Relaxed surfaces of Ir2Si2Ru (P-6m2)

Miller indices refer to the conventional cell with roughly a = 3.9 Å, c = 5.4 Å. A slab's termination, or an adsorbate's site, needn't be the most stable one. Unless it was free, the lattice is the bulk crystal's, which may come from another functional.

A (11-23) slab (16 Ir, 8 Ru and 16 Si atoms), relaxed in r2SCAN with the first 15 atoms held:
40
Lattice="6.9452 0 0 3.4726 8.019 0 0 0 24.6588" pbc="T T F"
Si 2.315 0.5 10.525
Ru 4.63 0.5 10.525
Ir 6.945 6.105 10.819
Si 8.103 3.758 11.188
Ir 6.945 1.41 11.557
Ru 4.63 7.015 11.851
Si 9.26 7.015 11.851
Ir 3.473 4.601 12.145
Si 4.63 2.254 12.514
Ir 6.945 7.926 12.883
Si 5.788 5.512 13.177
Ru 8.103 5.512 13.177
Ir 6.945 3.098 13.471
Si 1.158 0.75 13.84
Ir 3.473 6.422 14.209
Si 5.309 7.582 7.729
Si 3.029 3.398 7.791
Ir 4.417 5.44 7.923
Ir 3.54 1.032 8.148
Si 8.108 7.013 8.652
Ru 6.453 4.288 8.966
Si 5.961 1.913 9.08
Ru 1.358 2.327 9.305
Ir 3.557 7.65 9.317
Ir 9.094 5.042 9.354
Ir 4.007 3.023 9.999
Si 4.726 5.292 10.225
Ru 4.568 3.906 14.282
Ir 4.209 1.416 14.888
Si 8.295 7.131 14.937
Ru 2 2.729 15.215
Ir 7.002 4.767 15.602
Si 6.479 2.481 15.795
Si 2.507 4.895 15.819
Ir 0.848 0.309 16.196
Si 4.912 5.858 16.241
Ir 6.835 7.277 16.688
Ir 4.316 3.41 16.793
Ru 5.463 0.8 17.006
Si 2.814 1.487 17.043

A (10-11) slab (10 Ir, 5 Ru and 10 Si atoms), relaxed in r2SCAN with the first 10 atoms held:
25
Lattice="4.0098 0 0 2.0049 6.3393 0 0 0 27.7081" pbc="T T F"
Ru 2.005 1.267 11.568
Ir 2.005 5.821 11.782
Si 2.005 3.485 13.02
Ir 4.01 1.784 13.29
Si 4.01 6.338 13.505
Ru 2.005 5.704 14.473
Ir 4.01 3.918 14.688
Si 4.01 1.583 15.926
Ir 4.01 6.221 16.195
Si 2.005 4.436 16.41
Si 2.005 3.517 7.569
Si 2.005 6.291 7.685
Ir 4.01 4.935 8.051
Ru 4.01 2.269 8.256
Ir 2.005 0.989 9.068
Ir 2.005 3.629 9.988
Si 4.01 5.219 10.445
Si 4.01 2.253 10.639
Ir 2.005 2.152 17.379
Ru 4.01 3.925 17.528
Si 4.01 6.015 18.584
Ir 2.005 4.213 19.371
Si 4.01 2.924 19.765
Ru 2.005 1.534 19.946
Ir 4.01 0.173 20.116

A (10-12) slab (24 Ir, 12 Ru and 24 Si atoms), relaxed in r2SCAN with the first 24 atoms held:
60
Lattice="8.0196 0 0 0 8.7386 0 0 0 27.0654" pbc="T T F"
Si 0 2.988 11.425
Si 4.01 2.988 11.425
Ru 2.005 7.358 11.425
Ru 6.015 7.358 11.425
Si 2.005 5.518 12.83
Si 6.015 5.518 12.83
Ir 2.005 2.843 13.141
Ir 6.015 2.843 13.141
Ir 0 7.273 13.221
Ir 4.01 7.273 13.221
Si 2.005 0.228 13.533
Si 6.015 0.228 13.533
Ru 0 4.598 13.533
Ru 4.01 4.598 13.533
Si 0 2.758 14.938
Si 4.01 2.758 14.938
Ir 0 0.083 15.249
Ir 4.01 0.083 15.249
Ir 2.005 4.513 15.329
Ir 6.015 4.513 15.329
Ru 2.005 1.838 15.64
Ru 6.015 1.838 15.64
Si 0 6.207 15.64
Si 4.01 6.207 15.64
Si 0.203 7.971 7.532
Ir 6.281 7.995 8.743
Ru 0.21 1.281 8.764
Si 5.8 1.608 8.784
Ir 2.135 8.12 8.755
Si 2.623 1.809 8.962
Ir 4.407 3.334 9.207
Ru 7.163 3.54 9.35
Si 4.166 7.236 9.373
Si 1.936 5.906 9.468
Si 6.004 5.563 9.559
Ir 1.912 3.744 10.228
Si 0.059 8.102 10.336
Ru 4.165 0.652 10.438
Ir 3.971 5.508 10.928
Ir 6.668 1.186 11.018
Ir 8.018 5.593 10.963
Ir 1.554 1.142 11.147
Si 2.089 0.099 17.329
Ir 3.989 1.687 17.502
Ir 6.097 5.745 17.538
Ru 8.005 7.644 17.505
Ir 0.026 1.662 17.618
Si 6.035 3.274 17.635
Ir 2.035 5.708 17.632
Ru 4.1 7.581 17.588
Si 5.989 0.307 17.655
Si 2.004 3.307 17.659
Ir 4.062 4.1 18.659
Ir 7.993 4.084 18.726
Si 0.222 6.275 19.53
Ir 6.169 7.5 19.548
Ir 2.002 7.763 19.463
Si 7.969 0.321 19.598
Si 3.91 6.334 19.641
Ru 5.982 4.946 19.973
